Relaxed point defects in Sr3Se2Br2 (R-3m)

Each is one defect in a periodic cell, named by the atoms that it adds and removes. Nearby atoms may have rearranged, and its site needn't be the most stable one. Unless it was free, the lattice is the bulk crystal's, which may come from another functional.

Rb in place of one Sr atom (Br14RbSe14Sr20, charge +1), loosely relaxed in r2SCAN+rVV10:
49
Lattice="-11.1232 -3.8532 0 -8.8986 7.7064 0 -2.2246 -1.2844 -13.4316" pbc="T T T"
Sr -15.543 -1.227 -13.373
Sr -11.129 -1.227 -13.417
Sr -6.618 -1.326 -13.289
Sr -2.345 -1.224 -13.3
Se -15.594 3.093 -12.803
Se -17.843 0.07 -11.669
Se -13.269 0.08 -11.667
Se -11.229 -3.751 -11.571
Se -8.898 -0.018 -11.579
Se -4.478 0.173 -11.624
Se -10.938 3.897 -11.632
Br -15.221 4.773 -10.431
Sr -6.676 1.434 -9.95
Sr -15.532 1.452 -9.997
Sr -13.455 -2.436 -9.782
Sr -11.126 1.401 -9.819
Sr -8.911 5.169 -9.764
Sr -9.21 -2.508 -9.72
Br -15.7 -1.133 -8.252
Br -17.725 2.62 -8.235
Br -8.857 2.57 -8.175
Br -11.214 -1.123 -8.106
Br -13.39 2.069 -8.06
Br -10.723 6.753 -8.076
Rb -13.513 5.241 -7.598
Br -8.751 -0.04 -5.325
Br -6.696 3.852 -5.264
Br -11.082 -3.737 -5.204
Br -4.398 -0.028 -5.21
Br -15.488 3.916 -5.093
Br -11.346 3.868 -5.143
Br -13.369 0.121 -5.013
Sr -8.964 5.183 -3.756
Sr -10.943 1.233 -3.69
Sr -13.299 -2.52 -3.551
Sr -8.916 -2.518 -3.572
Sr -15.72 1.269 -3.593
Sr -6.597 1.297 -3.615
Sr -13.365 5.268 -3.334
Se -17.974 2.531 -1.912
Se -8.792 2.556 -1.946
Se -11.107 -1.204 -1.789
Se -6.744 -1.213 -1.759
Se -4.411 2.58 -1.788
Se -11.057 6.483 -1.785
Se -13.394 2.876 -1.389
Sr -16.124 3.84 -0.058
Sr -6.618 3.836 -0.009
Sr -10.608 3.886 -0.034

Rb in place of one Sr atom (Br14RbSe14Sr20, charge -1), relaxed in r2SCAN+rVV10:
49
Lattice="-11.1232 -3.8532 0 -8.8986 7.7064 0 -2.2246 -1.2844 -13.4316" pbc="T T T"
Sr -6.645 -1.304 -13.393
Sr -13.343 2.601 -13.393
Sr -11.151 6.406 -13.396
Se -11.13 -3.843 -11.693
Se -17.796 -0.001 -11.683
Se -13.333 0.003 -11.692
Se -8.902 -0.014 -11.691
Se -4.452 0.067 -11.688
Se -15.629 3.815 -11.688
Se -11.06 3.822 -11.688
Sr -13.358 -2.563 -9.875
Sr -8.896 -2.583 -9.872
Sr -15.559 1.278 -9.887
Sr -11.109 1.291 -9.875
Sr -6.684 1.277 -9.887
Sr -8.897 5.149 -9.888
Rb -13.345 5.137 -9.418
Br -15.601 -1.305 -8.261
Br -11.122 -1.284 -8.279
Br -17.762 2.552 -8.26
Br -8.899 2.605 -8.259
Br -7.011 -1.09 -8.119
Br -13.343 2.176 -8.119
Br -10.782 6.62 -8.121
Br -11.08 -3.836 -5.168
Br -13.353 -0.049 -5.168
Br -8.94 0.025 -5.169
Br -4.445 -0.012 -5.227
Br -15.564 3.859 -5.225
Br -11.137 3.86 -5.227
Br -6.677 3.853 -5.227
Sr -13.342 -2.592 -3.59
Sr -8.881 -2.555 -3.591
Sr -15.573 1.284 -3.611
Sr -11.145 1.294 -3.591
Sr -6.673 1.283 -3.612
Sr -13.349 5.139 -3.597
Sr -8.9 5.136 -3.61
Se -11.12 -1.293 -1.815
Se -6.661 -1.274 -1.819
Se -17.803 2.57 -1.827
Se -13.349 2.578 -1.82
Se -8.907 2.574 -1.826
Se -4.45 2.557 -1.827
Se -11.123 6.413 -1.812
Sr -13.346 0.002 -0.02
Sr -8.898 0.002 -0.028
Sr -6.671 3.848 -0.023
Sr -15.577 3.852 -0.019

Rb in place of one Sr atom (Br14RbSe14Sr20, charge +3), loosely relaxed in r2SCAN+rVV10:
49
Lattice="-11.1232 -3.8532 0 -8.8986 7.7064 0 -2.2246 -1.2844 -13.4316" pbc="T T T"
Se -11.144 -3.909 -11.711
Se -4.418 -0.202 -11.726
Se -17.846 -0.129 -11.679
Se -13.483 -0.08 -11.701
Se -9.063 -0.023 -11.68
Se -11.257 4.059 -11.701
Se -13.285 5.188 -10.888
Sr -13.402 -2.659 -9.909
Sr -11.276 1.316 -9.932
Sr -6.921 1.168 -9.843
Sr -8.84 5.122 -9.836
Sr -9.449 -2.52 -9.57
Sr -15.687 0.739 -9.639
Br -6.725 -1.682 -9.089
Br -13.705 2.78 -9.089
Br -17.646 2.543 -8.363
Br -9.079 2.553 -8.275
Br -15.713 -1.806 -8.167
Br -11.528 -1.022 -8.147
Br -10.394 6.804 -8.072
Rb -13.093 5.333 -7.332
Br -13.422 0.018 -5.282
Br -8.893 -0.029 -5.322
Br -6.722 3.814 -5.306
Br -15.499 3.899 -5.278
Br -11.047 -3.83 -5.152
Br -11.192 3.811 -5.169
Br -4.515 -0.038 -5.093
Sr -13.34 -2.564 -3.679
Sr -8.855 -2.545 -3.656
Sr -11.149 1.214 -3.686
Sr -15.628 1.273 -3.729
Sr -8.92 5.116 -3.681
Sr -6.762 1.287 -3.641
Sr -13.383 5.112 -3.433
Se -11.152 -1.276 -1.876
Se -17.825 2.499 -1.886
Se -4.479 2.542 -1.859
Se -13.4 2.567 -1.76
Se -8.956 2.55 -1.836
Se -11.17 6.402 -1.756
Se -6.694 -1.338 -1.717
Sr -11.081 -3.811 -0.234
Sr -13.385 0.015 -0.155
Sr -8.974 -0.037 -0.052
Sr -4.532 0.071 -0.094
Sr -15.765 3.706 -0.112
Sr -11.09 3.773 -0.101
Sr -6.676 3.765 -0.148

Rb in place of one Sr atom (Br14RbSe14Sr20, atomic moments summing to 0.6 μB), relaxed in r2SCAN+rVV10:
49
Lattice="-11.1232 -3.8532 0 -8.8986 7.7064 0 -2.2246 -1.2844 -13.4316" pbc="T T T"
Sr -6.649 -1.296 -13.414
Sr -2.245 -1.288 -13.421
Sr -13.346 2.581 -13.427
Se -11.12 -3.843 -11.689
Se -17.811 0 -11.685
Se -13.336 0.008 -11.691
Se -8.901 -0.005 -11.689
Se -4.45 0.057 -11.688
Se -15.625 3.818 -11.688
Se -11.064 3.827 -11.689
Sr -15.561 1.273 -9.85
Sr -6.688 1.284 -9.852
Sr -13.359 -2.551 -9.844
Sr -8.904 -2.566 -9.833
Sr -11.112 1.287 -9.835
Sr -8.89 5.168 -9.841
Rb -13.348 5.152 -9.352
Br -11.127 -1.281 -8.259
Br -8.902 2.612 -8.251
Br -15.603 -1.304 -8.248
Br -17.755 2.564 -8.247
Br -7.03 -1.075 -8.094
Br -13.345 2.177 -8.111
Br -10.77 6.64 -8.097
Br -11.08 -3.843 -5.184
Br -13.353 -0.059 -5.176
Br -8.936 0.018 -5.183
Br -4.443 -0.019 -5.237
Br -6.675 3.848 -5.234
Br -15.563 3.856 -5.231
Br -11.137 3.856 -5.238
Sr -13.338 -2.604 -3.62
Sr -8.881 -2.56 -3.619
Sr -15.57 1.277 -3.646
Sr -11.146 1.288 -3.622
Sr -6.671 1.274 -3.644
Sr -13.346 5.134 -3.623
Sr -8.901 5.129 -3.643
Se -11.121 -1.291 -1.814
Se -6.658 -1.277 -1.812
Se -17.803 2.564 -1.821
Se -13.355 2.575 -1.819
Se -8.904 2.571 -1.827
Se -4.447 2.558 -1.825
Se -11.12 6.411 -1.805
Sr -13.34 0.004 -0.03
Sr -8.898 0.002 -0.035
Sr -15.586 3.844 -0.041
Sr -6.664 3.832 -0.049

Rb in place of one Sr atom (Br14RbSe14Sr20, charge +2, atomic moments summing to 0.6 μB), relaxed in r2SCAN+rVV10:
49
Lattice="-11.1232 -3.8532 0 -8.8986 7.7064 0 -2.2246 -1.2844 -13.4316" pbc="T T T"
Se -4.588 0.127 -11.764
Se -11.022 3.792 -11.788
Se -11.174 -3.919 -11.714
Se -17.829 -0.104 -11.691
Se -13.461 -0.081 -11.715
Se -9.059 -0.072 -11.689
Se -13.005 5.423 -11.182
Sr -13.462 -2.696 -9.934
Sr -11.269 1.298 -9.928
Sr -8.896 5.074 -9.883
Sr -6.931 1.174 -9.841
Sr -15.671 0.739 -9.653
Sr -9.471 -2.543 -9.55
Br -13.698 2.752 -9.112
Br -6.817 -1.627 -8.976
Br -17.688 2.491 -8.381
Br -11.579 -1.057 -8.151
Br -9.079 2.544 -8.239
Br -15.723 -1.781 -8.138
Br -10.38 6.798 -8.067
Rb -13.111 5.322 -7.403
Br -8.908 -0.038 -5.284
Br -6.717 3.812 -5.278
Br -15.515 3.896 -5.258
Br -13.423 0.025 -5.247
Br -11.212 3.812 -5.176
Br -11.04 -3.829 -5.144
Br -4.512 -0.054 -5.108
Sr -13.342 -2.574 -3.667
Sr -11.154 1.221 -3.65
Sr -15.633 1.277 -3.689
Sr -8.931 5.111 -3.673
Sr -8.865 -2.552 -3.614
Sr -6.752 1.273 -3.623
Sr -13.388 5.115 -3.434
Se -11.152 -1.304 -1.865
Se -17.849 2.51 -1.882
Se -4.472 2.532 -1.88
Se -8.958 2.536 -1.849
Se -11.165 6.401 -1.797
Se -6.683 -1.334 -1.7
Se -13.391 2.599 -1.746
Sr -13.379 0.033 -0.153
Sr -11.144 -3.855 -0.146
Sr -4.489 0.072 -0.053
Sr -15.787 3.7 -0.104
Sr -6.665 3.748 -0.131
Sr -8.981 -0.045 -0.041
Sr -11.046 3.807 -0.047
